Relaxed structures: amorphous Hf58Sr30Al12 oxide

A learned potential made each cell by melting and quenching, and DFT then relaxed it at 0 K.

A cell of the glass, with its volume free (Al4Hf22O61Sr11), relaxed in r2SCAN+rVV10:
98
Lattice="11.2118 0 0 0 11.2118 0 0 0 11.2118" pbc="T T T"
O 5.731 4.28 0.039
O 1.149 10.127 0.004
Sr 8.133 1.294 0.124
O 9.903 7.764 0.244
O 4.19 9.652 0.201
O 10.55 3.661 0.447
Hf 5.858 8.311 0.499
O 3.068 4.15 0.563
O 4.365 6.888 0.601
Hf 8.825 6.181 0.819
O 5.791 1.129 0.942
Hf 4.432 2.651 1.05
Hf 10.927 9.309 1
O 9.489 10.74 1.23
O 8.122 4.154 1.269
Al 6.497 4.673 1.674
O 0.985 7.992 1.988
Sr 2.71 10.302 2.081
O 3.024 1.725 2.223
O 6.1 9.084 2.25
Hf 9.858 3.59 2.298
O 7.112 6.276 2.27
O 0.135 1.944 2.369
Sr 2.599 6.235 2.352
O 8.632 1.938 2.555
O 5.458 3.613 2.598
O 9.703 5.644 2.732
Hf 10.043 0.523 2.878
O 0.266 10.294 2.883
O 0.988 4.43 3.141
O 9.49 8.247 3.36
Hf 1.814 2.675 3.523
Hf 0.235 8.443 3.861
Sr 6.494 1.828 4.009
Hf 8.205 6.76 3.973
O 4.132 7.495 3.953
Hf 5.487 8.973 4.128
O 2.116 9.332 4.348
O 9.962 3.584 4.506
O 5.189 10.953 4.481
O 1.251 6.807 4.594
Hf 11.197 5.204 4.812
O 9.692 0.449 4.856
O 7.137 8.248 4.922
O 0.777 1.915 5.031
O 3.059 3.142 5.008
O 6.933 5.49 5.142
O 9.5 6.108 5.464
Hf 2.921 7.905 5.616
O 10.833 8.878 5.783
Sr 1.077 10.877 5.793
O 7.979 2.614 5.865
Hf 10.027 2.137 6.036
O 4.587 9.011 6.092
Sr 8.619 9.87 6.114
O 0.884 4.408 6.349
Sr 4.733 4.359 6.263
O 5.419 1.892 6.521
Hf 8.227 4.688 6.466
Hf 4.742 11.159 6.534
Hf 2.056 2.575 6.737
O 2.938 0.77 6.756
O 3.161 6.291 6.764
O 6.726 11.067 7.036
Sr 6.019 7.304 7.19
O 2.002 8.951 7.167
O 0.353 1.476 7.44
Al 0.305 8.596 7.366
O 9.063 0.907 7.549
O 9.721 3.675 7.488
Hf 7.153 1.877 7.696
O 6.653 3.914 7.685
O 2.988 3.806 7.957
O 7.933 6.003 7.959
O 0.187 6.989 8.001
Hf 1.643 5.496 8.077
O 7.537 8.858 8.064
O 10.787 9.954 8.305
Al 10.501 0.5 8.512
O 4.743 10.337 8.6
Al 6.627 10.201 8.679
O 5.311 5.811 9.041
Sr 9.227 7.644 9.139
O 0.696 4.147 9.251
O 6.649 0.732 9.396
O 7.985 3.017 9.544
Hf 7.089 4.895 9.509
Hf 10.047 3.58 9.6
O 2.53 6.46 9.627
Sr 2.616 8.968 9.584
O 10.41 1.516 9.936
O 9.092 5.329 10.192
Hf 4.002 5.477 10.505
O 6.611 9.692 10.474
Hf 5.027 0.086 10.558
O 3.665 1.53 10.657
O 7.195 6.832 10.95
Sr 1.322 2.252 11.108

A cell of the glass, with its volume free (Al4Hf22O62Sr12), relaxed in r2SCAN+rVV10:
100
Lattice="11.3717 0 0 0 11.3717 0 0 0 11.3717" pbc="T T T"
O 8.959 11.077 0.143
O 2.794 5.927 0.249
O 1.641 0.449 0.415
O 9.264 3.817 0.41
Al 3.151 1.478 0.476
Hf 8.981 1.657 0.488
O 10.996 2.011 0.549
Sr 4.945 7.044 0.467
O 6.985 1.873 0.554
O 4.056 3.077 0.555
O 4.339 0.221 0.796
O 6.544 4.734 0.869
Sr 8.385 8.87 0.899
O 6.055 9.517 0.999
Hf 11.123 4.123 1.13
O 0.192 6.185 1.519
O 8.629 6.522 1.522
Al 1.951 6.574 1.64
Hf 0.623 1.102 2.024
O 2.879 8.011 1.969
Sr 6.403 0.372 2.349
O 2.617 1.654 2.325
O 9.483 1.519 2.594
O 0.672 3.122 2.628
O 5.731 6.722 2.724
Sr 3.025 10.3 2.676
O 9.829 4.597 2.845
Hf 6.423 4.947 2.945
O 2.309 5.388 2.908
Hf 10.147 6.626 2.937
O 9.537 8.618 3.034
O 0.471 10.695 3.017
Hf 2.705 3.513 3.25
Al 9.099 3.084 3.359
O 7.352 3.041 3.455
O 4.671 4.145 3.607
Al 10.966 9.37 3.797
O 0.448 7.78 3.931
O 4.764 0.651 3.993
Sr 3.821 7.047 4.046
O 7.066 10.476 4.639
O 7.368 5.537 4.704
O 3.954 9.308 4.878
O 9.732 3.139 5.021
O 9.948 6.427 5.03
O 2.066 3.289 5.107
Sr 8.987 0.543 5.244
Sr 5.607 2.687 5.261
Hf 5.221 10.68 5.348
Sr 8.112 8.295 5.383
O 10.307 9.855 5.385
O 0.031 0.951 5.735
Hf 8.768 4.885 5.914
Hf 0.5 7.045 5.898
Hf 0.136 2.883 6.083
O 2.529 6.467 6.071
O 0.438 4.96 6.374
O 1.271 8.882 6.409
O 4.853 0.911 6.731
O 7.464 3.47 6.742
Hf 2.512 4.591 6.831
Hf 0.411 10.627 6.772
O 4.122 3.451 7.165
O 5.673 9.893 7.279
O 5.516 7.236 7.357
Sr 3.38 8.546 7.424
O 8.457 6.089 7.45
O 2.091 0.088 7.592
O 10.069 3.204 7.618
O 8.04 0.671 7.668
O 1.509 2.787 7.656
O 11.008 7.237 7.731
O 8.236 8.972 7.911
Hf 3.29 1.609 8.049
Sr 6.008 5.046 8.006
Hf 6.093 0.325 8.224
Hf 8.281 2.644 8.437
O 10.719 10.906 8.392
Hf 6.37 8.398 8.62
O 2.396 5.223 8.7
Hf 9.379 7.465 8.807
Sr 11.346 4.923 8.851
O 6.208 2.171 9.107
O 4.38 0.179 9.293
Hf 8.999 10.706 9.434
O 6.858 10.437 9.725
Sr 0.501 1.37 9.762
O 9.293 1.509 9.811
O 7.619 4.097 9.751
O 4.686 8.652 9.84
O 2.866 2.179 9.967
O 4.871 4.778 10.043
O 7.306 7.1 10
O 9.63 8.967 10.128
O 9.861 6.102 10.207
Hf 2.929 4.367 10.465
Hf 5.894 3.253 10.934
O 0.927 4.025 10.885
Hf 5.128 10.329 10.85
Hf 8.235 5.513 11.18

A cell of the glass, with its volume free (Al6Hf22O64Sr11), relaxed in r2SCAN+rVV10:
103
Lattice="11.2184 0 0 0 11.2184 0 0 0 11.2184" pbc="T T T"
O 8.187 5.427 0.004
O 6.514 2.968 0.305
Hf 4.854 4.584 0.316
Hf 7.91 10.335 0.281
Sr 3.558 9.946 0.426
O 5.51 6.524 0.642
O 6.148 0.039 0.85
O 7.469 8.429 0.793
O 10.133 7.057 0.914
O 0.826 2.348 0.991
Sr 1.444 6.414 0.955
O 11.104 4.717 1.076
O 9.325 3.154 1.374
O 3.528 0.773 1.577
O 9.135 11.008 1.641
Al 7.641 2.909 1.706
Hf 9.237 5.382 1.819
O 1.231 10.103 1.783
Hf 2.879 2.617 1.945
O 4.146 4.421 2.188
Hf 6.262 7.446 2.167
Sr 10.297 8.987 2.349
O 5.057 9.056 2.4
O 7.24 4.377 2.603
Hf 5.288 0.451 2.68
O 7.196 1.578 2.677
Hf 11.118 3.178 2.701
O 1.727 4.295 2.891
O 8.153 6.885 2.89
O 2.809 7.293 2.886
O 1.547 1.803 3.341
O 4.588 2.274 3.315
O 10.117 4.777 3.505
Hf 8.58 0.345 3.594
Hf 1.485 10.958 3.599
Hf 5.584 4.045 3.839
O 5.281 6.308 3.752
O 9.809 2.03 3.895
O 3.662 10.8 3.947
Hf 2.852 5.589 4.001
Hf 3.831 8.745 4.043
O 10.709 10.899 3.993
O 8.346 9.403 4.065
O 6.443 11.098 4.203
O 10.637 7.836 4.368
O 1.85 9.103 4.617
Hf 8.749 7.464 4.773
O 3.976 4.338 5.135
O 5.669 8.647 5.14
O 1.34 5.979 5.208
Al 0.898 7.694 5.212
Sr 8.66 3.96 5.259
O 6.402 3.187 5.358
Sr 3.415 1.835 5.465
O 7.169 6.209 5.504
O 3.658 7.161 5.541
O 1.384 0.639 5.604
Al 5.512 6.907 5.564
O 8.561 0.377 5.678
Hf 10.648 1.022 5.748
Hf 7.086 10.033 5.747
O 9.526 6.259 6.265
O 10.361 2.805 6.552
O 8.186 8.491 6.59
O 1.142 8.002 6.977
Al 2.91 7.658 7.095
Sr 0.016 5.013 7.27
Sr 5.333 3.97 7.392
O 5.658 6.676 7.406
O 3.647 9.217 7.362
Hf 7.853 6.566 7.536
Sr 1.652 10.552 7.51
O 6.389 10.741 7.492
O 10.541 11.178 7.461
O 3.578 0.882 7.711
O 7.795 4.595 7.86
Sr 10.175 8.88 7.931
Sr 8.496 1.35 8.017
O 3.204 6.479 8.342
O 3.144 3.589 8.495
Hf 4.714 10.506 8.469
O 9.545 6.766 8.879
O 6.557 2.48 9.055
Al 2.628 5.072 9.275
Hf 5.114 6.975 9.441
O 7.107 7.358 9.371
Hf 2.96 1.764 9.511
O 0.975 2.089 9.641
O 9.453 3.156 9.695
O 0.922 4.977 9.677
O 5.722 4.978 9.701
Hf 7.645 4.034 9.767
O 4.798 8.919 9.807
O 2.264 10.974 9.847
O 4.738 0.679 10.02
O 7.78 0.493 10.12
O 9.439 9.347 10.394
Al 6.276 1.385 10.509
Hf 8.777 7.377 10.618
Hf 11.163 3.485 10.651
O 3.404 5.768 10.714
Sr 0.213 0.139 11.111
O 3.49 3.038 11.185

A cell of the glass, with its volume free (Al4Hf22O62Sr12), relaxed in r2SCAN+rVV10:
100
Lattice="11.1331 0 0 0 11.1331 0 0 0 11.1331" pbc="T T T"
O 10.771 1.911 0.083
O 3.909 9.863 0.2
Hf 6.212 10.754 0.417
O 6.513 6.919 0.504
Hf 8.892 1.493 0.846
Al 10.237 6.034 0.78
Sr 8.511 8.74 0.766
Sr 5.026 3.048 0.883
Hf 2.405 8.575 0.915
Hf 1.524 2.172 0.966
Hf 2.391 5.335 1.075
O 9.275 4.623 1.15
O 3.374 1.263 1.494
O 6.68 4.523 1.566
O 6.887 1.069 1.689
O 4.19 5.64 1.85
O 6.163 9.344 1.866
O 1.29 3.921 2.022
O 9.808 7.187 2.002
O 9.582 10.81 1.986
Hf 5.394 7.3 2.101
O 1.656 6.993 2.169
O 1.521 9.729 2.252
O 0.82 1.202 2.59
O 9.068 2.329 2.705
O 3.726 8.39 2.696
Hf 8.148 4.05 2.792
Hf 0.002 10.653 3.192
Sr 3.937 10.859 3.356
O 6.492 6.833 3.658
Sr 7.738 0.43 3.999
Sr 0.224 3.127 3.964
Hf 9.382 7.411 3.974
Hf 1.991 8.029 3.962
O 9.1 5.191 4.12
O 11.106 8.609 4.061
O 6.718 3.896 4.306
O 8.381 9.024 4.392
Al 6.008 5.472 4.658
O 2.138 10.059 4.859
O 2.343 2.171 4.962
O 4.326 5.319 5.022
O 10.794 0.422 5.114
O 5.602 0.285 5.307
O 1.464 6.428 5.371
O 3.509 8.003 5.433
O 8.643 2.313 5.462
Sr 4.648 2.821 5.584
O 9.85 6.963 5.841
Sr 6.3 8.431 5.804
Hf 1.627 0.711 6.022
Hf 8.453 4.261 6.043
O 7.002 5.821 6.11
O 10.579 3.879 6.175
Sr 10.358 9.251 6.4
Hf 3.275 6.146 6.578
Hf 0.027 5.733 6.734
O 3.385 0.382 6.87
Hf 9.91 1.635 6.87
Hf 3.058 9.401 6.861
Al 5.247 0.31 7.125
O 6.879 3.557 7.213
O 4.995 6.9 7.35
O 1.257 10.084 7.395
O 0.698 1.767 7.521
O 4.074 4.498 7.495
O 7.987 8.595 7.512
O 4.937 9.7 7.583
O 9.282 5.275 7.79
O 9.597 11.031 7.799
O 6.937 0.453 7.909
O 5.029 1.94 7.925
Hf 5.932 5.213 7.886
O 1.588 5.357 8.019
O 2.709 7.781 8.072
O 10.939 7.283 8.199
O 8.883 2.503 8.282
Hf 8.892 7.159 8.634
Sr 2.864 2.786 8.678
Hf 6.868 2.306 8.85
Hf 8.011 10.145 8.816
O 7.033 6.383 9.133
Hf 1.408 7.026 9.427
Sr 4.951 7.982 9.515
Sr 0.243 10.782 9.523
Sr 10.263 3.802 9.712
O 5.976 4.122 9.743
O 9.4 8.904 9.68
O 6.636 9.411 10.129
O 2.089 0.989 10.35
O 5.133 1.029 10.53
O 9.143 6.307 10.511
O 1.122 8.723 10.519
O 8.142 0.133 10.665
O 7.991 2.917 10.709
O 3.011 6.916 10.841
Hf 7.385 5.196 10.949
O 0.581 5.753 10.96
Al 3.551 0.431 11.053
O 2.744 3.644 11.052

A cell of the glass, with its volume free (Al4Hf22O61Sr11), relaxed in r2SCAN+rVV10:
98
Lattice="10.9351 0 0 0 10.9351 0 0 0 10.9351" pbc="T T T"
O 5.897 3.663 0.045
Sr 3.552 7.951 0.036
Hf 1.219 2.239 0.231
Hf 8.809 1.201 0.438
O 4.255 0.175 0.569
O 1.565 0.147 0.703
O 9.596 5.583 0.756
O 10.224 2.676 0.943
O 6.318 6.123 0.966
Sr 6.345 9.899 1.165
O 7.055 1.348 1.364
Hf 0.222 9.432 1.403
Sr 1.34 5.528 1.509
Hf 8.278 6.93 1.597
O 1.643 7.967 1.606
Hf 5.096 4.612 1.679
O 9.701 10.835 1.74
O 4.541 2.61 1.982
O 1.861 2.974 1.984
Hf 3.101 0.006 2.31
O 9.921 7.991 2.379
O 7.129 8.222 2.647
O 3.678 9.009 2.834
O 3.6 5.108 2.863
O 5.027 0.16 3.052
O 1.249 10.086 3.056
Hf 6.288 1.936 3.227
O 6.377 4.097 3.193
Sr 10.65 2.634 3.431
O 8.586 5.63 3.472
Hf 3.207 3.186 3.727
Hf 1.976 8.266 3.717
Sr 8.747 9.61 3.746
O 0.957 6.492 3.808
O 2.473 1.238 3.876
Sr 5.336 7.362 3.915
O 7.163 0.338 4.185
O 1.473 3.979 4.447
O 4.876 2.151 4.643
O 8.056 2.531 4.59
Hf 10.051 6.455 4.606
Hf 7.526 4.468 4.887
O 3.153 7.167 5.016
Hf 5.313 10.694 5.088
O 1.116 9.258 5.409
O 0.104 1.774 5.518
O 9.276 7.954 5.5
Hf 1.614 0.411 5.629
O 3.811 4.29 5.589
Hf 2.092 5.495 5.609
O 6.373 6.012 5.564
Al 8.043 0.997 5.749
O 5.656 8.917 5.777
O 9.149 10.556 5.813
O 9.216 5.067 5.972
O 3.54 10.736 6.054
O 0.368 6.301 6.301
O 6.387 0.711 6.533
O 6.56 3.814 6.788
Hf 10.367 9.271 6.783
Hf 5.006 5.314 6.905
Sr 4.391 2.147 7.09
Sr 3.337 8.433 7.127
O 2.087 1.62 7.233
O 8.749 1.693 7.275
O 0.315 0.004 7.354
Al 10.573 5.087 7.394
O 3.093 5.98 7.476
Sr 7.958 6.805 7.456
Hf 0.046 2.086 7.555
O 1.223 4.178 7.55
O 0.947 8.528 8.086
O 9.745 3.706 8.179
O 8.909 8.854 8.216
Hf 7.571 2.859 8.324
O 5.693 6.69 8.337
Sr 6.381 10.073 8.33
O 4.622 4.25 8.628
O 10.214 6.127 8.84
O 5.985 1.637 9.111
Sr 2.006 10.725 9.118
Hf 2.58 4.825 9.182
O 7.695 4.896 9.213
O 4.166 9.393 9.17
Al 0.415 7.426 9.3
O 0.168 1.52 9.549
Hf 5.914 5.435 9.925
O 1.828 6.591 9.908
Al 8.966 9.055 9.944
O 3.053 2.522 10.108
O 8.408 2.705 10.143
Hf 9.721 4.295 10.227
O 8.192 10.606 10.235
O 0.904 4.151 10.332
O 10.648 8.694 10.449
Hf 4.861 1.947 10.772
O 7.924 7.999 10.849
O 3.926 5.448 10.88

A cell of the glass, with its volume free (Al6Hf22O64Sr11), relaxed in r2SCAN+rVV10:
103
Lattice="11.1672 0 0 0 11.1672 0 0 0 11.1672" pbc="T T T"
O 2.745 7.019 0.026
O 9.462 9.793 0.537
Al 7.349 1.91 0.727
Sr 0.286 0.136 0.799
O 3.005 1.958 0.905
Sr 10.168 4.243 1.098
O 6.548 5.385 1.11
Hf 4.259 6.026 1.301
O 2.866 9.366 1.334
O 1.559 4.485 1.361
Hf 1.273 6.513 1.537
Hf 4.965 9.508 1.526
O 4.913 0.294 1.648
O 0.049 8.122 1.641
O 7.021 9.486 1.623
O 6.076 2.605 1.67
O 5.489 7.524 1.797
Hf 7.561 7.243 1.866
O 8.13 0.859 1.961
O 10.895 2.221 2.111
Al 8.675 10.208 2.095
O 9.357 6.213 2.399
O 2.903 7.098 2.599
Hf 6.314 4.144 2.806
O 4.405 4.841 2.875
O 1.503 10.876 2.924
Sr 2.017 2.285 3.042
O 8.763 8.583 3.008
O 8.358 3.581 3.073
Al 10.314 7.685 3.185
O 9.859 10.997 3.309
Hf 2.503 9.099 3.396
Hf 9.62 1.958 3.549
O 0.467 6.232 3.485
O 4.445 9.558 3.528
Sr 6.152 0.751 3.599
O 7.113 6.025 3.619
Hf 9.012 5.259 4.249
O 0.372 8.694 4.161
O 5.838 3.062 4.529
Sr 6.079 8.143 4.601
Hf 0.267 10.728 4.573
O 10.328 3.755 4.662
O 0.181 1.559 4.817
O 9.725 6.952 5.135
O 8.206 1.461 5.254
O 2.472 3.124 5.346
O 2.552 7.663 5.315
O 2.254 10.389 5.26
Sr 4.011 5.101 5.378
Hf 0.638 6.937 5.436
O 7.033 10.195 5.645
Hf 0.658 3.259 6.025
O 8.055 4.732 5.974
Hf 7.082 3.088 6.12
O 10.12 10.42 6.129
Al 8.462 11.098 6.246
O 5.867 6.626 6.34
O 0.759 5.248 6.526
O 4.543 9.122 6.606
Hf 2.467 9.156 6.841
Sr 3.314 1.423 6.936
O 0.6 8.23 7.102
Al 6.024 9.991 7.098
O 5.313 3.268 7.275
Sr 8.309 6.79 7.434
O 5.462 0.384 7.613
O 0.829 2.138 7.665
O 3.707 5.803 7.714
O 7.832 2.276 7.794
O 1.543 10.724 7.838
Hf 4.996 7.374 7.92
O 8.494 10.737 7.972
Hf 10.513 9.885 8.123
O 6.553 8.701 8.188
O 3.161 8.283 8.647
Hf 6.19 1.848 8.803
Sr 1.41 6.303 8.818
Hf 4.423 4.403 8.983
O 9.518 8.381 9.01
Al 1.105 0.908 9.1
Sr 9.78 2.715 9.098
O 2.407 4.123 9.114
O 8.875 5.097 9.112
O 5.869 6.119 9.322
O 10.671 0.224 9.405
O 4.134 2.101 9.437
O 6.217 3.63 9.724
O 0.694 8.889 10.065
Sr 7.503 9.776 10.088
O 2.358 0.007 10.26
O 0.767 2.256 10.37
Hf 7.384 5.089 10.357
Hf 2.652 9.04 10.484
O 6.52 0.941 10.581
O 4.667 9.833 10.664
Hf 10.205 8.002 10.917
Hf 4.165 0.76 11.01
Hf 2.279 3.437 10.985
O 4.06 4.611 11.032
O 0.023 6.212 11
O 8.36 3.167 11.137
O 8.253 7.116 11.156
